Relaxed surfaces of Te4O9 (R-3)

Miller indices refer to the conventional cell with roughly a = 9.3 Å, c = 14.5 Å. A slab's termination, or an adsorbate's site, needn't be the most stable one. Unless it was free, the lattice is the bulk crystal's, which may come from another functional.

A (0001) slab (54 O and 24 Te atoms), relaxed in r2SCAN+rVV10:
78
Lattice="9.2659 0 0 -4.6329 8.0245 0 0 0 26.4941" pbc="T T F"
O -0.6 1.417 7.016
O 3.706 6.797 7.016
O -3.106 7.835 7.016
Te -1.377 3.218 7.264
Te 2.535 5.223 7.264
Te -1.158 7.608 7.264
O 3.676 1.48 7.398
O 6.146 2.443 7.398
O 4.077 4.101 7.398
O 1.271 3.588 7.781
O -2.161 5.129 7.781
O 0.89 7.332 7.781
Te 0 0 8.124
Te 4.633 2.675 8.598
O -0.946 3.201 9.111
O 2.334 5.605 9.111
O -1.388 7.243 9.111
O 7.758 0.294 9.324
O 1.008 1.159 9.324
O 5.133 6.572 9.324
Te 1.104 3.046 9.598
Te -2.546 5.546 9.598
Te 1.443 7.457 9.598
O 5.274 1.282 9.725
O 3.106 2.816 9.725
O 5.519 3.926 9.725
O -0.892 4.109 11.921
O 1.521 5.197 11.921
O -0.628 6.743 11.921
Te 3.236 0.574 12.069
Te 7.151 2.515 12.069
Te 3.512 4.936 12.069
O -0.536 1.442 12.251
O 3.652 6.839 12.251
O -3.116 7.768 12.251
O 5.954 0.834 12.576
O 2.379 2.451 12.576
O 5.567 4.739 12.576
Te 0 5.35 13.055
Te 0 0 13.439
O 3.699 0.611 13.918
O 6.887 2.898 13.918
O 3.312 4.515 13.918
O 0.536 3.908 14.243
O -1.517 5.607 14.243
O 0.981 6.535 14.243
Te 5.754 0.414 14.425
Te 2.115 2.835 14.425
Te 6.03 4.776 14.425
O 7.745 0.153 14.573
O 0.892 1.241 14.573
O 5.261 6.631 14.573
O 3.747 1.424 16.769
O 6.159 2.533 16.769
O 3.992 4.068 16.769
Te -1.104 2.303 16.897
Te 3.19 5.917 16.897
Te -2.086 7.829 16.897
O -1.008 4.191 17.17
O 1.508 5.056 17.17
O -0.5 6.803 17.17
O 0.946 2.149 17.383
O -3.245 6.131 17.383
O 2.299 7.769 17.383
Te 4.633 2.675 17.896
Te 0 5.35 18.37
O 2.161 0.22 18.713
O 7.994 1.762 18.713
O 3.743 6.043 18.713
O 5.189 1.249 19.096
O 3.12 2.907 19.096
O 5.59 3.869 19.096
Te 6.731 0.127 19.231
Te 1.377 2.132 19.231
Te 5.791 5.766 19.231
O 0.6 3.933 19.479
O -1.527 5.539 19.479
O 0.927 6.577 19.479

A (0001) slab (90 O and 40 Te atoms), relaxed in r2SCAN+rVV10 with the first 52 atoms held:
130
Lattice="9.2659 0 0 -4.6329 8.0245 0 0 0 36.1106" pbc="T T F"
Te 0 0 13.447
O 3.714 0.614 13.911
O 6.877 2.909 13.911
O 3.308 4.501 13.911
O 0.554 3.924 14.224
O -1.512 5.583 14.224
O 0.958 6.543 14.224
Te 5.755 0.403 14.408
Te 2.104 2.839 14.408
Te 6.039 4.783 14.408
O 7.742 0.138 14.556
O 0.882 1.251 14.556
O 5.276 6.635 14.556
O 3.751 1.424 16.746
O 6.157 2.537 16.746
O 3.99 4.064 16.746
Te -1.122 2.272 16.894
Te 3.226 5.917 16.894
Te -2.104 7.86 16.894
O -0.958 4.157 17.079
O 1.512 5.117 17.079
O -0.554 6.776 17.079
O 0.919 2.061 17.391
O -3.308 6.198 17.391
O 2.389 7.79 17.391
Te 4.633 2.675 17.855
Te 0 5.35 18.255
O 2.244 0.235 18.719
O 7.941 1.826 18.719
O 3.714 5.964 18.719
O 5.187 1.249 19.032
O 3.121 2.908 19.032
O 5.591 3.868 19.032
Te 6.737 0.164 19.216
Te 1.407 2.108 19.216
Te 5.755 5.752 19.216
O 0.643 3.961 19.364
O -1.524 5.488 19.364
O 0.882 6.601 19.364
O -0.643 1.389 21.555
O 3.751 6.773 21.555
O -3.109 7.886 21.555
Te -1.407 3.242 21.703
Te 2.529 5.186 21.703
Te -1.122 7.622 21.703
O 3.675 1.482 21.887
O 6.145 2.442 21.887
O 4.079 4.101 21.887
O 1.325 3.523 22.199
O -2.244 5.115 22.199
O 0.919 7.411 22.199
Te 0 0 22.663
O -0.599 1.416 7.005
O 3.706 6.797 7.005
O -3.107 7.835 7.005
Te -1.377 3.217 7.252
Te 2.535 5.223 7.252
Te -1.158 7.609 7.252
O 3.675 1.481 7.387
O 6.146 2.443 7.387
O 4.078 4.101 7.387
O 1.272 3.589 7.769
O -2.161 5.129 7.769
O 0.889 7.331 7.769
Te 0 0 8.114
Te 4.633 2.675 8.587
O -0.945 3.201 9.099
O 2.334 5.606 9.099
O -1.388 7.243 9.099
O 7.758 0.293 9.314
O 1.008 1.16 9.314
O 5.133 6.572 9.314
Te 1.104 3.047 9.586
Te -2.546 5.545 9.586
Te 1.442 7.457 9.586
O 5.274 1.282 9.714
O 3.106 2.816 9.714
O 5.518 3.926 9.714
O -0.887 4.102 11.904
O 1.524 5.205 11.904
O -0.637 6.742 11.904
Te 3.231 0.578 12.062
Te 7.15 2.509 12.062
Te 3.518 4.937 12.062
O -0.54 1.439 12.252
O 3.656 6.838 12.252
O -3.117 7.772 12.252
O 5.961 0.831 12.562
O 2.372 2.446 12.562
O 5.566 4.747 12.562
Te 0 5.35 13.028
Te 4.633 2.675 23.082
O -0.933 3.277 23.548
O 2.261 5.578 23.548
O -1.328 7.193 23.548
O 7.75 0.253 23.859
O 0.977 1.187 23.859
O 5.172 6.585 23.859
Te 1.115 3.087 24.049
Te -2.517 5.515 24.049
Te 1.402 7.447 24.049
O 5.27 1.283 24.207
O 3.109 2.819 24.207
O 5.52 3.922 24.207
O -0.885 4.098 26.397
O 1.527 5.209 26.397
O -0.641 6.742 26.397
Te 3.191 0.568 26.525
Te 7.179 2.479 26.525
Te 3.529 4.977 26.525
O -0.5 1.453 26.797
O 3.625 6.865 26.797
O -3.125 7.731 26.797
O 6.021 0.782 27.011
O 2.299 2.419 27.011
O 5.578 4.824 27.011
Te 0 5.35 27.524
Te 0 0 27.997
O 3.744 0.693 28.342
O 6.794 2.896 28.342
O 3.361 4.436 28.342
O 0.555 3.923 28.723
O -1.513 5.582 28.723
O 0.958 6.544 28.723
Te 5.791 0.416 28.859
Te 2.098 2.801 28.859
Te 6.01 4.807 28.859
O 7.739 0.189 29.106
O 0.927 1.227 29.106
O 5.232 6.608 29.106

A (0001) slab with H added as an adsorbate (1 H, 36 O and 16 Te atoms, net moment 1 μB), relaxed in RPBE with the first 26 atoms held:
53
Lattice="9.2659 0 0 -4.6329 8.0245 0 0 0 21.7885" pbc="T T F"
O -0.599 1.416 5.156
O 3.706 6.798 5.156
O -3.107 7.835 5.156
Te -1.39 3.233 5.404
Te 2.528 5.205 5.404
Te -1.138 7.611 5.404
O 3.637 1.511 5.584
O 6.139 2.394 5.584
O 4.123 4.12 5.584
O 1.286 3.52 5.893
O -2.228 5.151 5.893
O 0.942 7.378 5.893
Te 0 0 6.326
Te 4.633 2.675 6.853
O -0.953 3.304 7.286
O 2.248 5.547 7.286
O -1.295 7.198 7.286
O 7.754 0.277 7.59
O 0.996 1.171 7.59
O 5.149 6.577 7.59
Te 1.124 3.096 7.773
Te -2.513 5.503 7.773
Te 1.39 7.45 7.773
O 5.235 1.259 8.026
O 3.106 2.862 8.026
O 5.558 3.904 8.026
O 1.481 5.224 11.124
O -0.73 6.801 11.138
O -1.036 4.106 11.175
Te 7.091 2.479 11.511
Te 3.418 5.002 11.536
Te 3.278 0.601 11.576
O -0.507 1.523 11.76
O 3.604 6.938 11.753
O -3.119 7.811 11.77
O 5.967 0.757 12.1
O 2.479 2.565 12.116
O 5.465 4.708 12.091
Te -0.11 5.329 12.337
Te 0.002 0.06 13.016
O 6.793 2.866 13.389
O 3.092 4.755 13.439
O 3.76 0.583 13.457
O 0.422 3.853 13.756
O -1.623 5.632 13.753
Te 5.808 0.676 14.025
Te 2.06 2.909 13.965
Te 5.935 4.834 13.952
O 7.766 0.305 14.228
O 1.005 1.221 14.191
H 1.92 6.336 14.183
O 5.139 6.639 14.206
O 1.009 6.711 14.201

A (0001) slab with H added as an adsorbate (1 H, 36 O and 16 Te atoms, net moment 1 μB), relaxed in RPBE with the first 26 atoms held:
53
Lattice="9.2659 0 0 -4.6329 8.0245 0 0 0 21.7885" pbc="T T F"
O -0.599 1.416 5.156
O 3.706 6.798 5.156
O -3.107 7.835 5.156
Te -1.39 3.233 5.404
Te 2.528 5.205 5.404
Te -1.138 7.611 5.404
O 3.637 1.511 5.584
O 6.139 2.394 5.584
O 4.123 4.12 5.584
O 1.286 3.52 5.893
O -2.228 5.151 5.893
O 0.942 7.378 5.893
Te 0 0 6.326
Te 4.633 2.675 6.853
O -0.953 3.304 7.286
O 2.248 5.547 7.286
O -1.295 7.198 7.286
O 7.754 0.277 7.59
O 0.996 1.171 7.59
O 5.149 6.577 7.59
Te 1.124 3.096 7.773
Te -2.513 5.503 7.773
Te 1.39 7.45 7.773
O 5.235 1.259 8.026
O 3.106 2.862 8.026
O 5.558 3.904 8.026
O -0.876 4.146 11.121
O 1.656 5.281 11.177
O -0.573 6.882 11.177
Te 7.219 2.572 11.547
Te 3.276 0.693 11.557
Te 3.592 4.994 11.613
O -0.419 1.534 11.802
O 3.699 6.925 11.84
O -3.055 7.821 11.776
O 6.01 0.886 12.094
O 5.674 4.813 12.086
O 2.398 2.558 12.176
Te 0.031 5.456 12.305
Te 0.089 0.085 13.071
O 3.754 0.671 13.425
O 7.014 2.985 13.421
O 3.421 4.548 13.499
O -1.445 5.72 13.774
O 1.099 6.607 13.777
Te 5.88 0.473 13.973
Te 6.124 4.868 13.963
Te 2.411 2.718 14.107
O 5.3 6.69 14.238
O 7.845 0.317 14.259
O 1.023 1.316 14.263
O 0.901 3.961 14.473
H 1.285 4.85 14.656

A (0001) slab (36 O and 16 Te atoms), relaxed in RPBE with the first 26 atoms held:
52
Lattice="9.2659 0 0 -4.6329 8.0245 0 0 0 21.7885" pbc="T T F"
O -0.599 1.416 5.156
O 3.706 6.798 5.156
O -3.107 7.835 5.156
Te -1.39 3.233 5.404
Te 2.528 5.205 5.404
Te -1.138 7.611 5.404
O 3.637 1.511 5.584
O 6.139 2.394 5.584
O 4.123 4.12 5.584
O 1.286 3.52 5.893
O -2.228 5.151 5.893
O 0.942 7.378 5.893
Te 0 0 6.326
Te 4.633 2.675 6.853
O -0.953 3.304 7.286
O 2.248 5.547 7.286
O -1.295 7.198 7.286
O 7.754 0.277 7.59
O 0.996 1.171 7.59
O 5.149 6.577 7.59
Te 1.124 3.096 7.773
Te -2.513 5.503 7.773
Te 1.39 7.45 7.773
O 5.235 1.259 8.026
O 3.106 2.862 8.026
O 5.558 3.904 8.026
O -0.985 4.14 11.309
O 1.471 5.176 11.308
O -0.656 6.784 11.309
Te 3.186 0.591 11.56
Te 7.091 2.539 11.56
Te 3.453 4.947 11.561
O -0.57 1.466 11.745
O 3.577 6.873 11.746
O -3.178 7.761 11.747
O 5.874 0.844 12.048
O 2.327 2.491 12.048
O 5.528 4.742 12.049
Te -0.056 5.367 12.482
Te 9.209 0.018 13.009
O 3.636 0.664 13.44
O 6.802 2.892 13.439
O 3.29 4.519 13.44
O 0.941 6.531 13.749
O 0.453 3.921 13.75
O -1.562 5.649 13.751
Te 5.714 0.431 13.93
Te 2.049 2.837 13.93
Te 5.966 4.809 13.93
O 7.684 0.211 14.18
O 0.872 1.242 14.18
O 5.172 6.625 14.18
